Relaxed crystal structures

BaCo2Ge2 (I4/mmm), relaxed in PBE:
{"group": "I4/mmm", "cell": {"a": 4.023, "c": 12.254}, "sites": [["Ba", "2a", 0, 0, 0], ["Co", "4d", 0, 0.5, 0.25], ["Ge", "4e", 0, 0, 0.3461]]}

CaCo2Ge2 (I4/mmm), no spin, relaxed in PBE:
{"group": "I4/mmm", "cell": {"a": 3.97, "c": 10.382}, "sites": [["Ca", "2a", 0, 0, 0], ["Co", "4d", 0, 0.5, 0.25], ["Ge", "4e", 0, 0, 0.3685]]}

BaAlGe (P-6m2), relaxed in PBE:
{"group": "P-6m2", "cell": {"a": 4.384, "c": 5.171}, "sites": [["Ba", "1a", 0, 0, 0], ["Al", "1d", "1/3", "2/3", 0.5], ["Ge", "1f", "2/3", "1/3", 0.5]]}

BaZnGe (P-6m2), no spin, relaxed in PBE:
{"group": "P-6m2", "cell": {"a": 4.442, "c": 4.925}, "sites": [["Ba", "1a", 0, 0, 0], ["Zn", "1d", "1/3", "2/3", 0.5], ["Ge", "1f", "2/3", "1/3", 0.5]]}

BaRu2Ge2 (I4/mmm), relaxed in PBE:
{"group": "I4/mmm", "cell": {"a": 4.402, "c": 11.085}, "sites": [["Ba", "2a", 0, 0, 0], ["Ru", "4d", 0, 0.5, 0.25], ["Ge", "4e", 0, 0, 0.3461]]}

BaBe2Ge2 (I4/mmm), relaxed in PBE:
{"group": "I4/mmm", "cell": {"a": 4.289, "c": 10.198}, "sites": [["Ba", "2a", 0, 0, 0], ["Be", "4d", 0, 0.5, 0.25], ["Ge", "4e", 0, 0, 0.3643]]}

BaIr2Ge2 (I4/mmm), relaxed in PBE:
{"group": "I4/mmm", "cell": {"a": 4.227, "c": 12.056}, "sites": [["Ba", "2a", 0, 0, 0], ["Ir", "4d", 0, 0.5, 0.25], ["Ge", "4e", 0, 0, 0.3566]]}

BaRhGe3 (I4mm), relaxed in PBE:
{"group": "I4mm", "cell": {"a": 4.567, "c": 10.374}, "sites": [["Ba", "2a", 0, 0, 0], ["Rh", "2a", 0, 0, 0.6502], ["Ge", "2a", 0, 0, 0.4079], ["Ge", "4b", 0, 0.5, 0.2521]]}
